Relaxed structures: amorphous Ge37As28Se30Te5

A learned potential made each cell by melting and quenching, and DFT then relaxed it at 0 K.

A cell of the glass, with its volume free (28 As, 37 Ge, 30 Se and 5 Te atoms), relaxed in r2SCAN+rVV10:
100
Lattice="13.8725 0 0 0 13.8725 0 0 0 13.8725" pbc="T T T"
Se 8.799 11.147 0.054
As 3.802 6.187 0.167
As 8.712 4.494 0.295
Ge 12.544 12.066 0.388
Se 0.992 11.831 0.885
As 5.907 13.568 0.9
Ge 1.52 0.335 1.019
Se 0.208 7.815 1.032
As 5.802 9.193 1.031
Ge 10.902 3.41 1.32
Se 9.995 8.072 1.374
As 3.438 9.914 1.455
As 6.975 5.539 1.695
Ge 2.51 7.64 1.761
Te 9.619 1.089 1.928
Se 13.313 1.191 1.903
Se 1.515 4.28 1.958
Se 11.295 11.484 2.509
Se 3.284 0.826 2.596
Ge 8.72 6.722 2.915
Ge 13.299 8.262 3.24
As 6.555 3.695 3.286
As 11.002 9.165 3.279
Ge 2.04 2.647 3.617
Ge 1.84 5.98 3.66
Se 7.543 10.324 3.748
Se 10.175 5.251 4.036
Se 0.843 9.874 4.206
Te 7.096 0.131 4.322
Ge 13.76 1.552 4.257
Ge 8.87 3.158 4.348
Se 5.26 7.351 4.435
Ge 12.98 11.616 4.459
As 13.444 6.215 4.626
Ge 7.553 8.09 4.597
Ge 5.493 5.02 5.085
As 0.818 13.289 5.121
As 3.116 4.311 5.162
Se 10.678 13.848 5.324
Ge 11.576 2.256 5.531
Ge 6.693 11.741 5.452
As 5.388 1.581 5.597
Se 4.314 11.619 5.92
Ge 3.312 0.099 6.02
As 11.559 10.578 6.189
Ge 8.19 3.546 6.798
Ge 0.259 7.33 6.759
Se 2.665 7.308 6.943
As 7.925 7.293 6.91
Ge 13.58 13.55 7.339
As 2.631 3.297 7.425
Se 8.007 11.395 7.43
As 11.266 12.731 7.372
As 6.162 4.928 7.536
As 10.274 7.007 7.526
Ge 13.398 9.602 7.496
Se 13.096 2.04 7.593
Se 1.622 10.658 7.748
Ge 6.124 0.75 7.838
Se 10.291 4.571 7.785
Se 8.448 1.523 8.058
Ge 7.317 9.249 8.308
As 4.901 2.962 8.445
Ge 5.13 11.909 8.395
Ge 2.237 5.557 8.516
Se 13.741 5.816 8.64
Se 5.046 9.213 8.62
Te 3.054 0.053 8.822
Ge 0.875 12.453 9.237
Se 12.22 9.582 9.557
Ge 9.629 7.154 9.912
Ge 12.595 2.317 10.229
Ge 10.404 3.81 10.304
Se 8.671 9.298 10.313
As 7.879 3.612 10.402
As 3.67 5.964 10.526
Se 12.068 13.798 10.605
Se 7.502 6.005 10.742
Ge 4.179 3.579 10.816
Se 6.042 0.059 11.048
Ge 13.699 10.646 11.193
As 6.017 11.531 11.286
Te 1.719 2.749 11.435
As 11.083 5.962 11.446
Te 1.403 8.402 11.483
Se 3.631 11.37 11.507
As 9.122 12.875 12.307
As 2.225 0.381 12.43
As 1.99 5.909 12.353
Ge 7.522 2.886 12.751
Ge 9.002 6.585 12.82
Se 11.879 10.312 12.835
Ge 11.312 0.024 12.899
Ge 4.666 0.74 12.909
Se 11.409 2.421 12.919
As 5.229 7.867 12.852
Ge 3.361 9.417 12.855
As 5.104 3.152 13.077
Ge 7.995 0.662 13.754
Ge 6.42 11.35 13.767

A cell of the glass, with its volume free (28 As, 37 Ge, 30 Se and 5 Te atoms), relaxed in r2SCAN+rVV10:
100
Lattice="13.9249 0 0 0 13.9249 0 0 0 13.9249" pbc="T T T"
Ge 10.381 13.453 0.153
Se 9.634 6.907 0.264
As 12.613 9.504 0.527
Ge 1.367 4.777 0.595
As 7.184 3.194 0.685
Te 1.633 13.216 1.046
As 9.632 3.264 1.115
Ge 4.057 12.255 1.063
Ge 6.474 5.698 1.241
Te 4.419 9.665 1.248
Ge 11.744 7.264 1.276
Se 8.365 13.483 1.425
Ge 3.096 6.301 1.49
Se 12.06 12.876 1.737
As 2.152 8.574 2.012
Se 0.777 2.998 2.101
Se 9.386 9.801 2.272
Ge 9.28 1.412 2.662
Se 4.817 13.901 2.675
Se 4.576 4.992 2.769
Ge 11.005 11.304 3.203
As 11.131 4.502 3.69
As 11.798 6.958 3.781
Se 12.965 10.164 3.81
Ge 13.592 4.18 3.902
Se 0.285 6.532 3.85
Se 7.7 6.87 3.929
Ge 7.028 13.301 4.046
Se 7.435 1.84 4.087
Ge 8.301 9.171 4.327
Ge 10.977 0.737 4.387
Se 6.105 10.171 4.457
As 13.446 0.397 4.566
Te 2.354 11.38 4.634
Se 10.021 12.543 4.994
Ge 3.573 13.814 4.951
As 3.929 7.295 5.077
Ge 13.599 11.848 5.625
Se 6.128 4.414 5.652
As 2.85 3.726 5.821
As 6.278 6.822 5.926
As 10.867 3.979 6.14
Ge 0.426 3.504 6.179
As 9.832 9.56 6.151
As 9.785 1.759 6.302
Ge 3.043 9.329 6.258
Se 5.673 13.396 6.396
Ge 10.877 7.348 6.627
Ge 6.215 11.056 6.665
As 0.01 1.188 6.849
As 9.146 5.573 6.868
Ge 3.237 5.888 6.979
As 0.828 9.083 7.267
As 3.599 2.238 7.653
As 8.456 10.829 7.727
Ge 11.61 1.168 7.846
Te 13.263 5.254 7.769
Ge 5.599 3.767 7.905
Ge 1.311 6.873 8.105
Se 4.486 10.06 8.064
As 11.144 12.701 8.509
Se 1.167 12.487 8.629
Se 11.728 8.226 8.705
As 4.901 5.836 8.897
Se 7.463 2.712 8.96
Ge 9.2 4.517 9.038
As 7.787 9.042 9.259
Ge 1.943 10.193 9.285
Se 2.17 2.868 9.473
Te 11.193 2.953 9.944
Ge 13.121 12.286 9.915
As 7.421 13.026 9.896
Ge 3.12 4.9 10.328
Ge 9.993 8.392 10.296
Se 1.834 6.922 10.445
As 9.78 13.337 10.502
Se 8.862 6.22 10.819
Se 13.401 10.048 10.801
Ge 7.121 10.775 10.866
As 5.647 2.196 11.383
Se 2.988 13.531 11.412
Se 4.844 10.537 11.478
Ge 9.125 1.877 11.625
Se 12.595 6.077 11.73
Se 13.295 13.576 11.93
As 6.929 0.153 12.122
As 7.404 3.751 12.25
Ge 11.448 9.542 12.21
Ge 10.17 11.678 12.35
Ge 1.179 11.906 12.528
Ge 10.438 5.17 12.607
Ge 4.888 12.652 12.623
Ge 3.177 4.433 12.778
Ge 1.885 1.237 12.928
Se 8.082 10.695 13.022
As 10.866 1.86 13.418
Se 4.489 6.379 13.354
Se 4.25 2.389 13.492
As 0.877 8.583 13.721
Ge 13.596 6.376 13.84

A cell of the glass, with its volume free (28 As, 37 Ge, 30 Se and 5 Te atoms), relaxed in r2SCAN+rVV10:
100
Lattice="13.7993 0 0 0 13.7993 0 0 0 13.7993" pbc="T T T"
Se 4.165 6.737 0.103
Se 13.525 7.84 0.206
Se 3.704 0.169 0.345
Se 10.773 10.53 0.407
Ge 10.61 12.972 0.453
As 7.278 4.295 0.701
As 11.585 4.66 0.708
Ge 6.768 1.649 0.929
Se 7.181 12.05 1.035
Ge 7.615 8.261 1.224
Se 4.507 9.909 1.181
Se 9.829 7.443 1.262
Ge 6.063 6.321 1.443
Te 0.947 11.296 1.645
Ge 4.771 12.315 1.693
Ge 9.423 5.128 1.795
Ge 12.765 13.022 1.83
Ge 1.45 5.584 1.947
As 0.673 0.963 2.06
Ge 13.389 9.142 2.161
Ge 8.982 12.917 2.479
Se 4.975 1.777 2.608
Ge 6.642 10.088 2.645
As 11.083 9.939 2.739
Se 8.529 1.554 2.834
As 12.955 4.73 2.756
Se 2.278 3.752 3.538
Se 5.191 5.94 3.601
Ge 0.157 2.699 3.666
Se 12.217 11.903 3.917
Se 0.538 7.953 4.019
Ge 4.447 11.862 4.182
Ge 6.603 2.211 4.269
As 9.347 5.454 4.279
Se 3.604 9.64 4.33
Ge 12.351 6.564 4.519
Ge 6.972 4.692 4.609
Te 2.237 13.165 4.636
As 8.642 12.145 4.918
Te 10.186 3.155 5.271
Ge 10.822 13.607 5.289
Se 7.382 8.37 5.465
Se 11.188 8.948 5.697
As 13.527 1.708 5.929
As 6.283 12.21 5.907
Ge 5.831 0.828 6.185
Ge 9.049 9.91 6.252
Ge 3.376 0.786 6.456
As 2.198 5.007 6.531
Ge 13.57 5.659 6.55
As 2.711 9.444 6.601
As 0.552 10.778 6.651
Ge 12.243 3.587 6.894
Se 6.302 5.006 6.882
Ge 1.807 2.614 6.962
Se 11.298 12.256 7.242
Ge 7.68 6.899 7.337
Ge 12.607 9.195 7.652
Se 4.244 10.983 7.73
Se 9.92 6.165 7.804
Ge 3.006 12.987 8.347
Ge 6.563 1.275 8.465
As 9.982 1.539 8.565
As 13.145 6.941 8.606
As 8.568 10.065 8.68
As 3.034 5.676 8.765
As 12.772 13.311 8.843
As 0.93 11.705 8.896
As 1.669 7.681 8.985
As 7.746 12.93 9.043
As 8.108 3.059 9.096
Se 11.749 3.053 9.181
Se 1.633 2.088 9.294
Ge 10.923 10.038 9.401
As 7.235 7.997 9.494
Ge 9.38 6.908 10.045
As 4.926 2.153 10.111
Ge 1.919 4.207 10.419
As 9.584 0.042 10.53
Ge 4.11 13.613 10.489
Se 5.774 5.671 10.642
As 11.494 12.169 10.642
As 3.676 9.417 10.998
Te 6.183 12.099 10.98
Se 10.941 8.337 11.109
Se 7.163 2.244 11.316
As 1.93 7.661 11.42
Se 13.711 4.974 11.454
Se 9.591 5.069 11.574
Ge 7.296 4.678 12.023
Ge 0.146 9.422 12.021
Se 0.307 0.118 12.188
Ge 2.51 12.932 12.306
Se 3.094 3.53 12.394
Se 7.436 8.735 12.686
Ge 5.085 8.671 12.828
As 2.33 10.536 12.787
Ge 1.039 4.212 13.503
Ge 13.788 1.966 13.739
Te 11.116 2.184 13.788

A cell of the glass, with its volume free (28 As, 37 Ge, 30 Se and 5 Te atoms), relaxed in r2SCAN+rVV10:
100
Lattice="14.035 0 0 0 14.035 0 0 0 14.035" pbc="T T T"
Se 11.121 9.189 0.012
As 3.147 0.125 0.125
Ge 7.718 0.891 0.179
Ge 13.446 3.271 0.582
Ge 11.259 6.915 0.585
Ge 4.122 11.885 0.616
Ge 0.867 0.278 1.189
Ge 6.044 5.682 1.305
As 13.425 5.975 1.274
Ge 1.095 9.926 1.523
Se 11.18 12.912 1.691
Ge 11.169 2.826 1.863
Ge 4.156 8.56 2.082
Ge 4.173 0.996 2.172
As 9.411 6.579 2.191
Te 6.314 12.014 2.182
As 6.527 7.919 2.316
As 6.601 0.548 2.445
Ge 0.736 7.627 2.424
Se 0.631 2.264 2.506
Ge 3.154 10.776 2.644
Ge 13.425 12.864 2.646
As 6.138 3.696 2.75
Se 2.895 6.604 2.761
As 3.683 3.283 2.912
Se 13.353 10.55 3.097
Ge 11.093 0.74 3.254
Ge 10.144 4.556 3.354
Se 9.658 10.319 3.723
Se 2.988 13.681 3.799
Ge 10.219 7.985 4.075
Se 12.302 4.892 4.295
Se 9.115 0.105 4.385
Se 12.873 14.005 4.669
Ge 6.565 4.899 4.838
As 6.307 7.399 4.76
Se 0.26 7.671 4.848
Ge 3.462 2.818 5.405
As 8.908 4.362 5.525
Ge 12.013 6.976 5.638
Ge 0.254 10.022 5.645
Te 3.067 9.934 5.782
As 3.898 0.336 5.897
Ge 9.013 1.93 5.908
As 8.493 7.612 5.9
Ge 8.754 10.07 5.919
Te 0.928 3.343 6.034
Se 6.813 11.391 6.199
Se 4.858 4.446 6.465
As 1.712 13.736 6.917
Se 7.123 1.27 7.156
Se 11.013 1.56 7.16
Se 10.653 10.891 7.209
Ge 5.515 9.728 7.418
Ge 2.4 11.499 7.757
As 1.66 7.126 7.98
As 13.729 8.679 7.976
Ge 0.576 4.858 8.174
Te 11.993 5.085 8.183
Se 4.512 11.599 8.929
As 2.221 0.744 9.072
Ge 7.912 2.188 9.179
As 13.998 1.589 9.427
As 10.38 2.169 9.391
As 0.887 10.361 9.417
As 13.284 12.175 9.365
Ge 10.259 10.308 9.524
Te 7.718 4.729 9.649
Ge 4.425 6.525 9.591
Ge 12.275 7.303 9.682
Se 9.915 7.984 9.752
Se 8.039 11.015 10.178
Se 2.164 7.271 10.332
Se 10.558 14.005 10.352
As 6.489 0.661 10.48
As 0.628 3.79 10.513
Se 5.818 8.427 10.52
As 0.729 13.682 10.752
Ge 3.774 10.018 10.885
Ge 8.384 13.203 11.03
As 11.859 11.263 11.191
Ge 13.078 5.766 11.585
As 4.468 5.079 11.685
As 2.755 3.303 11.855
Ge 6.678 4.12 11.969
Ge 12.998 9.247 12.371
Se 5.288 11.334 12.524
As 6.065 1.786 12.596
Se 10.975 5.427 12.748
Ge 6.235 8.967 12.998
As 0.629 6.659 13.29
Ge 11.153 13.822 13.289
Se 13.539 0.961 13.368
Se 8.396 12.76 13.402
Se 0.489 10.918 13.472
Se 7.755 5.425 13.664
Se 3.826 8.22 13.663
As 1.841 4.507 13.817
Se 9.865 2.069 13.951
Ge 3.976 5.798 13.993

A cell of the glass, with its volume free (28 As, 37 Ge, 30 Se and 5 Te atoms), relaxed in r2SCAN+rVV10:
100
Lattice="13.806 0 0 0 13.806 0 0 0 13.806" pbc="T T T"
As 11.357 12.845 0.144
As 13.054 0.86 0.201
Ge 8.503 3.804 0.191
Se 9.807 1.858 0.493
As 11.651 9.563 0.617
Se 5.175 5.471 0.748
Se 2.721 2.662 0.806
As 6.212 3.242 0.892
Se 8.374 7.713 0.858
Ge 1.665 11.809 0.928
Ge 3.884 8.425 1.161
Se 13.013 4.158 1.539
Ge 9.198 5.685 1.6
Ge 11.64 6.113 1.782
As 5.766 0.274 2.032
As 3.677 10.759 1.968
Te 8.726 11.208 2.027
Se 1.737 7.534 2.239
As 13.154 10.238 2.514
Ge 13.334 0.724 2.667
Ge 3.579 1.376 2.703
As 11.914 12.414 2.658
Ge 6.085 11.68 2.797
Se 1.73 13.523 2.994
Ge 5.785 5.972 3.097
Se 5.591 8.319 3.307
Ge 12.659 3.007 3.827
Se 9.351 1.146 3.865
Te 8.06 5.026 3.903
As 9.057 9.402 3.914
Se 12.105 6.791 4.045
Ge 11.554 9.188 4.076
Se 2.935 10.63 4.222
Se 1.234 3.363 4.311
Ge 4.991 2.653 4.429
Ge 1.671 5.732 4.396
Se 4.248 5.062 4.708
Ge 10.517 13.09 4.785
Ge 7.242 0.976 4.971
Ge 3.943 8.566 5.234
Se 6.931 12.313 5.239
Ge 9.066 11.233 5.596
Ge 0.818 9.04 5.892
Se 12.342 10.106 6.128
As 4.129 13.252 6.202
As 3.512 1.856 6.315
Se 11.939 0.273 6.484
Te 10.388 3.959 6.586
As 1.728 12.63 6.619
Se 5.477 9.909 6.681
Te 0.394 6.315 7.143
As 8.026 1.041 7.518
Se 10.519 7.682 7.487
Se 6.289 6.561 7.565
Ge 3.151 5.844 7.74
Se 1.852 10.478 7.688
Ge 10.456 1.658 7.78
Se 0.538 2.103 8.086
Ge 8.972 10.909 8.144
Ge 4.52 2.414 8.456
Ge 5.075 8.485 8.518
As 4.778 12.454 8.505
Ge 9.867 5.606 8.55
Ge 1.767 0.125 8.697
As 6.951 2.938 8.73
As 7.264 12.793 8.694
Ge 12.468 7.239 8.85
As 11.041 11.911 9.084
As 2.876 7.833 9.235
Ge 7.756 6.548 9.412
Se 3.501 4.239 9.552
Ge 8.303 8.975 9.668
As 3.942 0.518 9.887
Ge 13.348 1.471 10.141
As 10.912 1.876 10.222
Se 13.361 8.952 10.189
Se 11.542 5.522 10.255
Se 0.244 13 10.339
Se 6.082 9.555 10.425
Ge 11.493 10.302 10.901
Ge 7.906 13.649 10.946
As 10.369 13.395 10.986
As 7.19 2.238 11.103
As 6.678 5.564 11.344
Se 0.973 2.735 11.568
As 8.685 4.203 11.619
Ge 3.688 7.29 11.57
Se 9.537 9.197 11.689
Se 1.891 5.734 12.352
As 5.118 2.421 12.612
Te 2.194 9.437 12.63
Se 6.863 12.406 12.672
As 2.923 12.905 12.776
As 12.812 11.108 12.893
Ge 6.287 7.405 13.138
Ge 1.586 1.089 13.166
Ge 11.828 2.997 13.31
Ge 5.107 0.063 13.523
As 12.339 7.363 13.55
Ge 0.99 7.39 13.745

A cell of the glass, with its volume free (28 As, 37 Ge, 30 Se and 5 Te atoms), relaxed in r2SCAN+rVV10:
100
Lattice="13.8072 0 0 0 13.8072 0 0 0 13.8072" pbc="T T T"
As 9.229 6.484 0.117
Ge 0.174 6.14 0.212
Ge 3.436 10.754 0.277
Se 6.518 3.633 0.418
As 2.651 5.874 0.424
Se 5.646 0.308 0.529
Ge 3.001 3.355 0.51
Se 0.394 8.472 0.628
Ge 10.411 4.404 0.658
As 11.805 0.516 1.272
As 7.073 9.741 1.522
As 12.58 4.72 1.737
Se 10.329 9.712 1.709
Se 1.817 13.633 1.682
Ge 0.074 1.697 1.883
Ge 0.574 11.353 1.862
Se 4.785 9.997 2.148
As 7.349 7.381 2.442
Se 9.169 3.359 2.471
Se 3.062 6.707 2.602
Se 3.405 2.77 2.798
Se 8.368 13.016 2.895
Ge 12.499 12.645 2.954
Ge 9.696 7.893 3.15
Ge 10.284 11.57 3.289
As 11.568 6.181 3.424
Ge 3.818 4.849 3.914
As 6.24 4.976 3.902
As 1.647 10.398 3.993
Ge 0.585 2.409 4.226
Te 13.175 9.16 4.175
Ge 10.133 4.378 4.403
Te 4.625 13.246 4.479
As 6.153 7.361 4.597
Ge 0.013 6.609 4.766
Ge 13.511 0.028 4.915
Ge 7.112 12.787 4.929
As 11.969 2.885 5.124
Ge 9.64 10.544 5.41
As 10.182 8.199 5.568
Se 7.284 10.545 5.664
Ge 1.164 11.977 5.842
As 11.38 0.684 6.028
As 6.533 3.719 5.981
Se 2.63 1.771 6.134
As 3.075 5.574 6.186
Ge 8.043 7.136 6.198
As 8.756 4.779 6.468
Se 7.98 0.51 6.568
Ge 3.522 12.075 6.647
Ge 13.02 4.084 7.004
Se 12.719 6.417 6.987
Ge 2.257 8.455 7.014
Ge 1.654 3.716 7.055
Se 4.278 9.889 7.074
Ge 4.827 1.35 7.337
As 10.807 11.611 7.252
Se 0.193 10.32 7.4
As 5.113 5.129 7.525
Ge 8.91 12.842 8.218
Ge 11.849 1.023 8.45
Se 7.079 7.652 8.351
As 10.797 9.53 8.533
Se 4.054 13.235 8.649
Ge 4.233 3.216 9.005
As 7.026 11.507 9.003
Se 12.114 3.296 9.055
Se 0.132 0.01 9.176
Se 3.035 7.425 9.197
Ge 8.387 9.466 9.189
Se 1.916 3.661 9.374
Ge 13.661 11.463 9.498
As 8.193 2.187 9.627
As 9.959 0.444 9.973
Se 10.035 5.855 9.963
As 13.309 7.589 10.42
As 11.448 10.838 10.51
Ge 1.741 8.467 10.836
Se 1.713 10.914 10.874
Ge 8.933 4.041 11.144
Se 4.898 3.95 11.172
Ge 7.176 12.398 11.299
As 6.793 1.059 11.443
Se 8.712 9.234 11.65
Se 3.114 0.408 11.684
Se 13.444 5.578 11.75
Ge 10.254 7.287 11.839
Te 5.101 10.675 11.863
Se 5.787 6.828 12.119
As 12.121 8.951 12.056
Se 10.488 2.908 12.612
Ge 7.443 5.198 12.776
Te 12.684 13.273 12.811
Ge 4.627 2.118 12.86
Ge 6.678 8.869 12.975
Ge 1.291 0.473 13.134
Ge 2.509 8.427 13.226
Te 8.908 12.31 13.191
As 0.707 2.798 13.578
As 7.878 1.011 13.705
